Relaxed structures from a DFT study of interstitial F at the coincidence interface of Si-terminated NiSi2(111) with Ti-terminated TiN(111)

They can include metastable forms and reference structures, such as a clean host or a free molecule. Learned potentials proposed many of the starting structures, and made any amorphous part.

A periodic cell (FN36Ni35Si70Ti48), relaxed in r2SCAN with the first 45 atoms held:
190
Lattice="9.52 3.2978 0 -7.616 6.5957 0 0 0 25.4853" pbc="T T T"
N 3.16 1.16 19.832
N 0.298 1.735 19.925
N 5.089 3.35 19.925
N -3.524 4.99 19.925
N -2.553 2.259 19.969
N 7.909 2.808 19.999
N 2.236 3.923 19.963
N -0.642 4.45 19.999
N -6.387 5.575 19.963
N 4.115 6.116 19.999
N 1.256 6.656 20.042
N -1.602 7.174 19.963
Ti 4.713 1.685 20.968
Ti 1.928 2.243 20.968
Ti -4.779 6.147 20.968
Ti -0.06 0.109 21.111
Ti 3.859 4.474 21.111
Ti -1.936 5.493 21.111
Ti -0.968 2.774 21.222
Ti -3.791 3.374 21.222
Ti 6.621 3.927 21.222
Ti 0.981 4.978 21.207
Ti 2.846 7.258 21.207
Ti -0.061 7.733 21.207
Si 1.123 2.339 23.24
Si 5.199 2.334 23.24
Si -4.46 5.403 23.24
Si 2.999 5.609 23.225
Si -0.523 5.67 23.225
Si 1.291 8.69 23.225
Si -2.553 2.259 23.274
Ni 3.16 1.16 23.7
Ni -0.689 1.115 23.899
Ni -2.493 4.446 23.899
Ni 5.044 4.515 23.899
Ni 1.221 4.475 24.158
Ni 3.162 7.718 24.158
Ni -0.617 7.777 24.158
Si -0.659 3.339 24.746
Si 3.171 3.349 24.654
Si 6.956 3.378 24.746
Si -6.358 6.672 24.654
Si -2.567 6.651 24.654
Si 5.086 6.657 24.746
Si 1.256 6.656 24.872
Si 3.167 1.183 0.643
Si -2.534 4.483 0.748
Si -0.646 1.176 0.752
Si 5.069 4.489 0.751
Si 1.268 4.491 0.902
Si -0.634 7.78 0.902
Si 3.165 7.78 0.9
Ni -6.346 6.728 1.547
Ni -2.582 6.667 1.546
Ni -0.66 3.363 1.585
Ni 3.207 3.361 1.551
Ni 6.965 3.419 1.599
Ni 5.111 6.679 1.588
Ni 1.268 6.687 1.694
Si 1.279 2.308 2.344
Si -4.464 5.594 2.344
Si -2.535 2.296 2.396
Si 5.081 2.269 2.351
Si -0.659 5.579 2.35
Si 3.196 5.578 2.352
Si 1.272 8.912 2.357
Si -0.631 3.408 3.906
Si 3.21 3.403 3.891
Si 6.983 3.426 3.925
Si -6.34 6.743 3.888
Si -2.556 6.694 3.886
Si 5.107 6.714 3.913
Si 1.28 6.718 3.962
Ni -2.515 2.326 4.733
Ni 5.103 2.278 4.694
Ni 1.293 2.357 4.672
Ni -4.468 5.616 4.673
Ni -0.637 5.612 4.663
Ni 3.201 5.619 4.666
Ni 1.28 8.931 4.673
Si -2.543 4.55 5.447
Si 5.088 4.497 5.421
Si -0.591 1.228 5.458
Si 3.175 1.218 5.469
Si 1.287 4.551 5.463
Si -0.604 7.804 5.48
Si 3.174 7.826 5.487
Si 5.096 2.303 7.04
Si -2.502 2.354 7.032
Si 1.307 2.372 7.007
Si -4.437 5.675 7.029
Si -0.62 5.665 7.003
Si 3.207 5.659 6.999
Si 1.299 8.931 7.013
Ni 5.092 4.527 7.692
Ni -2.519 4.609 7.743
Ni -0.572 1.221 7.765
Ni 3.178 1.259 7.766
Ni 1.312 4.617 7.786
Ni -0.592 7.813 7.814
Ni 3.18 7.853 7.827
Si -0.609 3.459 8.415
Si 7.001 3.447 8.463
Si 5.125 6.738 8.458
Si 3.205 3.447 8.584
Si -6.277 6.766 8.731
Si -2.571 6.814 8.71
Si 1.32 6.785 8.685
Si 5.174 4.537 10.007
Si -0.546 1.195 10.143
Si -2.413 4.592 10.066
Si 1.39 4.67 10.145
Si -0.549 7.832 10.172
Si 3.288 7.853 10.202
Si 1.695 2.116 10.341
Ni -0.535 3.434 10.613
Ni 7.07 3.463 10.694
Ni 5.256 6.68 10.677
Ni 3.305 3.57 10.908
Ni -2.398 6.788 11.073
Ni 1.391 6.798 11.082
Ni -6.239 6.609 11.271
Si -2.419 2.32 11.642
Si -0.535 5.618 11.622
Si 5.29 2.671 11.719
Si -4.138 5.324 11.71
Si 3.407 5.712 11.684
Si 1.217 8.995 11.714
Si 3.298 1.234 11.831
F 0.715 3.255 12.611
Ti -3.875 3.358 13.677
Ti 6.691 3.864 13.696
Ti -0.001 7.693 13.728
Ti -0.972 2.834 13.791
Ti 3.805 4.409 13.819
Ti 0.937 5.007 13.762
Ti -1.938 5.559 13.784
Ti 2.779 7.187 13.754
Ti -0.003 0.044 13.901
Ti 4.756 1.664 13.895
Ti 1.894 2.234 13.853
Ti -4.809 6.142 13.898
N -1.289 1.168 14.947
N -2.261 3.892 14.916
N -5.12 4.437 14.941
N 5.392 4.989 14.893
N 1.559 0.628 15.041
N 6.366 2.243 14.96
N 3.476 2.781 14.996
N 0.621 3.369 15.04
N 2.529 5.555 14.955
N -0.33 6.081 14.968
N -3.199 6.616 15.011
N 1.548 8.293 14.985
Ti 3.156 1.155 16.217
Ti 0.286 1.703 16.221
Ti -2.566 2.245 16.151
Ti 7.898 2.801 16.188
Ti 5.077 3.362 16.178
Ti 2.225 3.921 16.207
Ti -0.662 4.457 16.196
Ti -3.507 4.974 16.176
Ti -6.37 5.536 16.21
Ti 4.115 6.105 16.162
Ti 1.259 6.649 16.201
Ti -1.596 7.188 16.192
N 4.768 1.71 17.448
N -0.041 0.047 17.468
N 1.878 2.271 17.457
N -0.985 2.807 17.465
N -3.824 3.345 17.457
N 6.65 3.912 17.462
N 3.804 4.476 17.456
N 0.939 5.011 17.469
N -1.908 5.536 17.461
N -4.779 6.081 17.453
N 2.833 7.193 17.47
N -0.011 7.739 17.469
Ti 1.556 0.602 18.694
Ti 6.36 2.258 18.735
Ti 3.482 2.823 18.688
Ti 0.605 3.382 18.739
Ti -2.235 3.904 18.746
Ti -5.108 4.429 18.735
Ti 5.375 5.007 18.737
Ti -3.174 6.639 18.686
Ti -1.29 1.157 18.75
Ti 2.52 5.564 18.77
Ti -0.321 6.105 18.772
Ti 1.567 8.296 18.771

A periodic cell (FN36Ni35Si70Ti48), relaxed in r2SCAN with the first 45 atoms held:
190
Lattice="9.52 3.2978 0 -7.616 6.5957 0 0 0 25.4853" pbc="T T T"
N 3.16 1.16 19.832
N 0.298 1.735 19.925
N 5.089 3.35 19.925
N -3.524 4.99 19.925
N -2.553 2.259 19.969
N 7.909 2.808 19.999
N 2.236 3.923 19.963
N -0.642 4.45 19.999
N -6.387 5.575 19.963
N 4.115 6.116 19.999
N 1.256 6.656 20.042
N -1.602 7.174 19.963
Ti 4.713 1.685 20.968
Ti 1.928 2.243 20.968
Ti -4.779 6.147 20.968
Ti -0.06 0.109 21.111
Ti 3.859 4.474 21.111
Ti -1.936 5.493 21.111
Ti -0.968 2.774 21.222
Ti -3.791 3.374 21.222
Ti 6.621 3.927 21.222
Ti 0.981 4.978 21.207
Ti 2.846 7.258 21.207
Ti -0.061 7.733 21.207
Si 1.123 2.339 23.24
Si 5.199 2.334 23.24
Si -4.46 5.403 23.24
Si 2.999 5.609 23.225
Si -0.523 5.67 23.225
Si 1.291 8.69 23.225
Si -2.553 2.259 23.274
Ni 3.16 1.16 23.7
Ni -0.689 1.115 23.899
Ni -2.493 4.446 23.899
Ni 5.044 4.515 23.899
Ni 1.221 4.475 24.158
Ni 3.162 7.718 24.158
Ni -0.617 7.777 24.158
Si -0.659 3.339 24.746
Si 3.171 3.349 24.654
Si 6.956 3.378 24.746
Si -6.358 6.672 24.654
Si -2.567 6.651 24.654
Si 5.086 6.657 24.746
Si 1.256 6.656 24.872
Si 3.16 1.161 0.64
Si -0.653 1.154 0.748
Si -2.544 4.459 0.748
Si 5.06 4.466 0.748
Si 1.252 4.465 0.898
Si -0.642 7.756 0.898
Si 3.155 7.752 0.898
Ni 3.191 3.336 1.536
Ni -2.588 6.642 1.536
Ni -6.356 6.697 1.536
Ni -0.675 3.334 1.591
Ni 6.959 3.396 1.592
Ni 5.099 6.648 1.591
Ni 1.256 6.657 1.692
Si 5.067 2.244 2.328
Si 1.268 2.271 2.329
Si -0.671 5.548 2.347
Si 3.181 5.542 2.346
Si -4.471 5.563 2.329
Si 1.26 8.882 2.347
Si -2.552 2.261 2.403
Si -0.657 3.347 3.912
Si 3.18 3.349 3.872
Si 6.962 3.376 3.914
Si -2.571 6.647 3.872
Si -6.359 6.682 3.872
Si 5.082 6.657 3.912
Si 1.257 6.658 3.958
Ni 5.074 2.239 4.649
Ni 1.272 2.281 4.648
Ni -4.479 5.563 4.648
Ni -2.552 2.262 4.747
Ni -0.659 5.552 4.662
Ni 3.173 5.553 4.661
Ni 1.256 8.871 4.661
Si -0.613 1.164 5.44
Si 5.049 4.43 5.441
Si -2.57 4.49 5.442
Si 1.261 4.463 5.441
Si -0.647 7.754 5.44
Si 3.157 7.76 5.441
Si 3.16 1.162 5.455
Si 5.04 2.241 6.999
Si -2.552 2.263 7.045
Si 1.287 2.252 6.998
Si 3.147 5.548 6.996
Si -4.461 5.592 6.998
Si -0.651 5.579 6.996
Si 1.274 8.852 6.996
Ni -0.595 1.124 7.732
Ni 3.161 1.163 7.748
Ni 5.003 4.435 7.733
Ni -2.543 4.528 7.733
Ni 1.264 4.46 7.747
Ni -0.652 7.754 7.747
Ni 3.159 7.766 7.747
Si -0.647 3.344 8.431
Si 6.953 3.371 8.431
Si 5.08 6.669 8.431
Si 1.256 6.66 8.47
Si 3.119 3.272 8.714
Si -6.261 6.669 8.713
Si -2.609 6.741 8.715
Si -0.6 1.101 10.046
Si -2.521 4.53 10.046
Si 4.989 4.452 10.047
Si 1.24 4.438 10.12
Si -0.658 7.784 10.119
Si 3.188 7.756 10.119
Ni -0.717 3.285 10.649
Ni 6.939 3.459 10.649
Ni 5.164 6.637 10.649
Ni 1.258 6.659 10.659
Ni 3.065 3.409 11.097
Ni -6.352 6.553 11.097
Ni -2.459 6.72 11.098
Si -2.552 2.263 11.631
Si -0.676 5.351 11.583
Si 3.353 5.641 11.583
Si 1.093 8.983 11.579
Si 0.92 2.238 11.684
Si 5.211 2.568 11.686
Si -4.263 5.28 11.686
Si 3.161 1.162 11.77
F 1.254 6.658 12.885
Ti -0.94 2.838 13.696
Ti -3.859 3.369 13.696
Ti 6.659 3.874 13.697
Ti 0.01 0.063 13.817
Ti 3.781 4.437 13.817
Ti 0.921 4.917 13.81
Ti -1.932 5.579 13.817
Ti 2.929 7.239 13.811
Ti -0.085 7.818 13.809
Ti 4.726 1.677 13.898
Ti 1.93 2.261 13.897
Ti -4.795 6.143 13.898
N -1.286 1.174 14.908
N -2.246 3.901 14.907
N 5.392 5.003 14.908
N 1.554 0.631 15.03
N 6.326 2.279 15.008
N 3.502 2.815 15.03
N 0.608 3.345 15.008
N -5.074 4.455 15.008
N 2.531 5.571 14.967
N -0.324 6.095 14.966
N -3.196 6.632 15.03
N 1.557 8.305 14.967
Ti -2.553 2.26 16.135
Ti 3.159 1.161 16.23
Ti 0.283 1.729 16.184
Ti 7.914 2.821 16.194
Ti 5.089 3.367 16.184
Ti 2.212 3.923 16.22
Ti -0.657 4.449 16.194
Ti -3.512 4.981 16.184
Ti -6.376 5.556 16.22
Ti 4.123 6.106 16.194
Ti 1.255 6.657 16.193
Ti -1.592 7.195 16.22
N -0.039 0.055 17.465
N 4.765 1.718 17.461
N 1.873 2.272 17.461
N -0.982 2.807 17.464
N -3.812 3.347 17.464
N 6.656 3.923 17.464
N 3.8 4.483 17.466
N 0.938 5.016 17.474
N -1.9 5.539 17.465
N -4.776 6.087 17.461
N 2.835 7.203 17.474
N -0.007 7.752 17.474
Ti 1.554 0.603 18.69
Ti -1.286 1.157 18.743
Ti 6.361 2.261 18.739
Ti 3.48 2.829 18.691
Ti 0.606 3.381 18.739
Ti -2.231 3.906 18.743
Ti -5.104 4.433 18.739
Ti 5.38 5.012 18.743
Ti -3.171 6.644 18.69
Ti 2.518 5.569 18.774
Ti -0.317 6.107 18.774
Ti 1.566 8.293 18.774

A slab (FN36Ni35Si70Ti48, net moment 6.3 μB), relaxed in r2SCAN with the first 45 atoms held:
190
Lattice="9.52 3.2978 0 -7.616 6.5957 0 0 0 36.29" pbc="T T F"
N 3.157 1.159 12.534
N 0.295 1.735 12.628
N 5.086 3.35 12.628
N -3.527 4.989 12.628
N -2.555 2.259 12.672
N 7.907 2.807 12.701
N 2.234 3.922 12.666
N -0.645 4.449 12.701
N -6.39 5.574 12.666
N 4.113 6.116 12.701
N 1.253 6.656 12.745
N -1.605 7.173 12.666
Ti 4.711 1.685 13.67
Ti 1.925 2.243 13.67
Ti -4.781 6.147 13.67
Ti -0.062 0.108 13.814
Ti 3.856 4.473 13.814
Ti -1.939 5.492 13.814
Ti -0.971 2.774 13.925
Ti -3.793 3.373 13.925
Ti 6.619 3.927 13.925
Ti 0.979 4.978 13.91
Ti 2.844 7.257 13.91
Ti -0.063 7.733 13.91
Si 1.121 2.339 15.942
Si 5.196 2.333 15.942
Si -4.462 5.402 15.942
Si 2.997 5.608 15.928
Si -0.526 5.669 15.928
Si 1.288 8.69 15.928
Si -2.555 2.259 15.977
Ni 3.157 1.159 16.403
Ni -0.691 1.114 16.601
Ni -2.496 4.445 16.601
Ni 5.042 4.515 16.601
Ni 1.219 4.474 16.86
Ni 3.159 7.717 16.86
Ni -0.619 7.776 16.86
Si -0.662 3.339 17.449
Si 3.169 3.348 17.356
Si 6.954 3.377 17.449
Si -6.36 6.671 17.356
Si -2.569 6.651 17.356
Si 5.083 6.656 17.449
Si 1.253 6.656 17.575
F -6.368 5.556 5.214
Ti -0.027 0.066 6.489
Ti 4.738 1.708 6.505
Ti 1.887 2.286 6.51
Ti -0.965 2.801 6.508
Ti -3.806 3.342 6.513
Ti 6.657 3.906 6.508
Ti 3.792 4.473 6.507
Ti 0.937 5.019 6.51
Ti -1.928 5.553 6.508
Ti -4.769 6.105 6.487
Ti 2.838 7.196 6.492
Ti -0.038 7.75 6.516
N 1.566 0.609 7.634
N -5.096 4.459 7.643
N 1.566 8.303 7.645
N -1.297 1.164 7.668
N 6.325 2.257 7.667
N 3.478 2.816 7.659
N 0.619 3.364 7.667
N -2.231 3.904 7.67
N 5.38 5.007 7.67
N 2.521 5.553 7.667
N -0.334 6.1 7.669
N -3.179 6.656 7.657
Ti 3.156 1.155 8.857
Ti 0.296 1.709 8.88
Ti -2.552 2.256 8.9
Ti 7.918 2.808 8.891
Ti 5.065 3.359 8.883
Ti 2.209 3.919 8.886
Ti -0.648 4.457 8.895
Ti -3.512 5.006 8.88
Ti -6.372 5.557 8.871
Ti 4.104 6.112 8.892
Ti 1.256 6.657 8.901
Ti -1.604 7.198 8.886
N 4.752 1.71 10.139
N 1.881 2.267 10.138
N -4.783 6.096 10.135
N -0.035 0.052 10.157
N -0.969 2.805 10.17
N -3.822 3.358 10.169
N 6.647 3.909 10.171
N 3.796 4.481 10.161
N 0.943 5.016 10.174
N -1.906 5.542 10.161
N 2.83 7.211 10.17
N -0.015 7.746 10.173
Ti 1.559 0.603 11.379
Ti 6.36 2.259 11.441
Ti 3.473 2.82 11.381
Ti 0.604 3.38 11.44
Ti -5.107 4.433 11.439
Ti -3.179 6.649 11.382
Ti -1.287 1.156 11.452
Ti -2.235 3.909 11.452
Ti 5.374 5.011 11.452
Ti 2.515 5.564 11.475
Ti -0.323 6.109 11.475
Ti 1.567 8.295 11.473
Si 3.158 1.159 18.835
Si -0.653 1.152 18.946
Si -2.546 4.458 18.946
Si 5.057 4.464 18.946
Si 1.252 4.466 19.095
Si -0.642 7.752 19.095
Si 3.151 7.751 19.095
Ni 3.188 3.333 19.738
Ni -2.591 6.642 19.739
Ni -6.356 6.694 19.739
Ni -0.673 3.334 19.787
Ni 6.957 3.389 19.788
Ni 5.093 6.648 19.787
Ni 1.253 6.655 19.906
Si 5.064 2.244 20.546
Si 1.264 2.268 20.545
Si -4.473 5.561 20.546
Si -2.555 2.259 20.596
Si -0.678 5.545 20.561
Si 3.18 5.538 20.561
Si 1.257 8.883 20.562
Si -0.66 3.346 22.116
Si 3.173 3.344 22.085
Si 6.96 3.374 22.117
Si -6.357 6.677 22.086
Si -2.574 6.65 22.086
Si 5.078 6.655 22.117
Si 1.254 6.656 22.182
Ni 5.068 2.247 22.885
Ni -2.555 2.26 22.933
Ni 1.259 2.272 22.885
Ni -0.675 5.548 22.891
Ni 3.177 5.541 22.891
Ni -4.473 5.557 22.886
Ni 1.256 8.88 22.892
Si -0.645 1.173 23.688
Si 3.155 1.16 23.671
Si 5.065 4.444 23.688
Si -2.572 4.459 23.689
Si 1.25 4.463 23.671
Si -0.649 7.754 23.671
Si 3.152 7.753 23.671
Si -2.557 2.259 25.247
Si 1.254 2.262 25.22
Si 5.06 2.256 25.22
Si -4.465 5.558 25.221
Si -0.662 5.554 25.227
Si 3.162 5.55 25.226
Si 1.253 8.864 25.227
Ni -0.646 1.165 26.017
Ni 3.155 1.16 26.001
Ni 5.06 4.449 26.017
Ni -2.565 4.461 26.017
Ni 1.249 4.46 26.001
Ni -0.65 7.755 26.001
Ni 3.153 7.752 26.001
Si -0.655 3.362 26.793
Si 3.152 3.356 26.79
Si 6.968 3.357 26.792
Si -6.362 6.654 26.79
Si -2.558 6.658 26.791
Si 1.25 6.655 26.789
Si 5.056 6.651 26.792
Si -0.647 1.157 28.379
Si 3.158 1.156 28.372
Si -2.557 4.455 28.38
Si 1.254 4.454 28.372
Si 5.062 4.45 28.379
Si -0.649 7.751 28.372
Si 3.158 7.75 28.372
Ni -0.651 3.357 29.076
Ni 3.155 3.353 29.074
Ni 6.968 3.353 29.075
Ni -6.36 6.65 29.073
Ni -2.554 6.655 29.074
Ni 1.254 6.652 29.072
Ni 5.06 6.651 29.075
Si -2.554 2.255 29.788
Si 1.254 2.255 29.789
Si 5.062 2.257 29.789
Si -4.457 5.553 29.789
Si -0.65 5.556 29.786
Si 3.156 5.552 29.785
Si 1.256 8.85 29.785

A slab (FN36Ni35Si70Ti48, net moment 6.4 μB), relaxed in r2SCAN with the first 45 atoms held:
190
Lattice="9.52 3.2978 0 -7.616 6.5957 0 0 0 36.29" pbc="T T F"
N 3.157 1.159 12.534
N 0.295 1.735 12.628
N 5.086 3.35 12.628
N -3.527 4.989 12.628
N -2.555 2.259 12.672
N 7.907 2.807 12.701
N 2.234 3.922 12.666
N -0.645 4.449 12.701
N -6.39 5.574 12.666
N 4.113 6.116 12.701
N 1.253 6.656 12.745
N -1.605 7.173 12.666
Ti 4.711 1.685 13.67
Ti 1.925 2.243 13.67
Ti -4.781 6.147 13.67
Ti -0.062 0.108 13.814
Ti 3.856 4.473 13.814
Ti -1.939 5.492 13.814
Ti -0.971 2.774 13.925
Ti -3.793 3.373 13.925
Ti 6.619 3.927 13.925
Ti 0.979 4.978 13.91
Ti 2.844 7.257 13.91
Ti -0.063 7.733 13.91
Si 1.121 2.339 15.942
Si 5.196 2.333 15.942
Si -4.462 5.402 15.942
Si 2.997 5.608 15.928
Si -0.526 5.669 15.928
Si 1.288 8.69 15.928
Si -2.555 2.259 15.977
Ni 3.157 1.159 16.403
Ni -0.691 1.114 16.601
Ni -2.496 4.445 16.601
Ni 5.042 4.515 16.601
Ni 1.219 4.474 16.86
Ni 3.159 7.717 16.86
Ni -0.619 7.776 16.86
Si -0.662 3.339 17.449
Si 3.169 3.348 17.356
Si 6.954 3.377 17.449
Si -6.36 6.671 17.356
Si -2.569 6.651 17.356
Si 5.083 6.656 17.449
Si 1.253 6.656 17.575
F 5.379 5.01 5.152
Ti -0.036 0.068 6.506
Ti 4.745 1.699 6.511
Ti 1.898 2.272 6.503
Ti -0.959 2.814 6.515
Ti -3.829 3.329 6.475
Ti 6.627 3.929 6.475
Ti 3.818 4.471 6.474
Ti 0.95 5.011 6.509
Ti -1.925 5.54 6.506
Ti -4.776 6.086 6.503
Ti 2.829 7.214 6.517
Ti -0.024 7.771 6.509
N 1.566 0.61 7.64
N -1.295 1.16 7.661
N 6.327 2.262 7.658
N 3.48 2.816 7.65
N 0.625 3.361 7.661
N -2.238 3.901 7.662
N -5.095 4.454 7.658
N 5.379 5.011 7.71
N 2.528 5.562 7.661
N -0.33 6.104 7.651
N -3.188 6.648 7.653
N 1.561 8.307 7.663
Ti 3.154 1.154 8.858
Ti 0.303 1.714 8.881
Ti -2.544 2.263 8.902
Ti 7.912 2.809 8.891
Ti 5.063 3.348 8.887
Ti 2.212 3.916 8.879
Ti -0.643 4.46 8.893
Ti -3.51 5 8.879
Ti -6.375 5.562 8.881
Ti 4.098 6.117 8.899
Ti 1.248 6.659 8.901
Ti -1.599 7.194 8.881
N 4.754 1.709 10.137
N 1.882 2.268 10.136
N -4.781 6.096 10.136
N -0.037 0.054 10.158
N -0.968 2.807 10.168
N -3.822 3.358 10.168
N 6.645 3.911 10.169
N 3.796 4.479 10.159
N 0.943 5.014 10.171
N -1.904 5.542 10.158
N 2.829 7.21 10.172
N -0.016 7.746 10.171
Ti 1.558 0.603 11.382
Ti 6.36 2.259 11.441
Ti 3.472 2.822 11.382
Ti 0.603 3.381 11.44
Ti -5.106 4.433 11.441
Ti -3.178 6.65 11.381
Ti -1.287 1.154 11.452
Ti -2.235 3.909 11.452
Ti 5.375 5.01 11.451
Ti 2.514 5.563 11.475
Ti -0.324 6.109 11.476
Ti 1.568 8.293 11.474
Si 3.157 1.16 18.835
Si -0.655 1.153 18.946
Si -2.548 4.459 18.946
Si 5.056 4.465 18.946
Si 1.251 4.467 19.095
Si -0.644 7.754 19.095
Si 3.149 7.752 19.095
Ni 3.186 3.334 19.738
Ni -2.592 6.643 19.739
Ni -6.358 6.696 19.739
Ni -0.675 3.336 19.787
Ni 6.955 3.39 19.787
Ni 5.091 6.65 19.787
Ni 1.252 6.657 19.906
Si 5.062 2.245 20.545
Si 1.262 2.27 20.545
Si -4.475 5.563 20.546
Si -2.557 2.26 20.596
Si -0.68 5.546 20.561
Si 3.178 5.54 20.561
Si 1.255 8.884 20.562
Si -0.663 3.348 22.116
Si 3.17 3.346 22.085
Si 6.956 3.376 22.117
Si -6.361 6.679 22.086
Si -2.577 6.653 22.086
Si 5.075 6.657 22.116
Si 1.25 6.659 22.182
Ni 5.065 2.249 22.885
Ni -2.559 2.262 22.933
Ni 1.256 2.275 22.885
Ni 3.173 5.543 22.891
Ni -4.477 5.559 22.885
Ni -0.678 5.55 22.891
Ni 1.253 8.882 22.891
Si -0.648 1.175 23.688
Si 3.151 1.163 23.671
Si 5.062 4.447 23.688
Si -2.576 4.462 23.689
Si 1.246 4.465 23.671
Si -0.652 7.757 23.671
Si 3.148 7.755 23.671
Si -2.561 2.263 25.246
Si 1.249 2.266 25.22
Si 5.056 2.259 25.22
Si -4.469 5.561 25.22
Si -0.666 5.558 25.226
Si 3.157 5.553 25.226
Si 1.249 8.867 25.226
Ni -0.651 1.168 26.016
Ni 3.15 1.163 26.001
Ni -2.569 4.464 26.017
Ni 1.244 4.464 26.001
Ni 5.056 4.452 26.017
Ni -0.655 7.759 26.001
Ni 3.149 7.755 26
Si -0.66 3.366 26.792
Si 3.147 3.359 26.79
Si 6.963 3.36 26.792
Si -6.367 6.657 26.79
Si -2.562 6.662 26.791
Si 1.246 6.659 26.788
Si 5.051 6.655 26.792
Si -0.652 1.161 28.379
Si 3.153 1.159 28.372
Si -2.562 4.458 28.38
Si 1.248 4.457 28.372
Si 5.057 4.454 28.379
Si -0.655 7.755 28.372
Si 3.153 7.754 28.371
Ni -0.656 3.36 29.076
Ni 3.15 3.357 29.073
Ni 6.963 3.357 29.074
Ni -6.365 6.654 29.073
Ni -2.559 6.659 29.074
Ni 1.248 6.656 29.072
Ni 5.055 6.654 29.075
Si -2.559 2.259 29.788
Si 1.249 2.259 29.789
Si 5.057 2.26 29.788
Si -4.462 5.557 29.788
Si -0.655 5.559 29.786
Si 3.151 5.556 29.785
Si 1.251 8.854 29.785
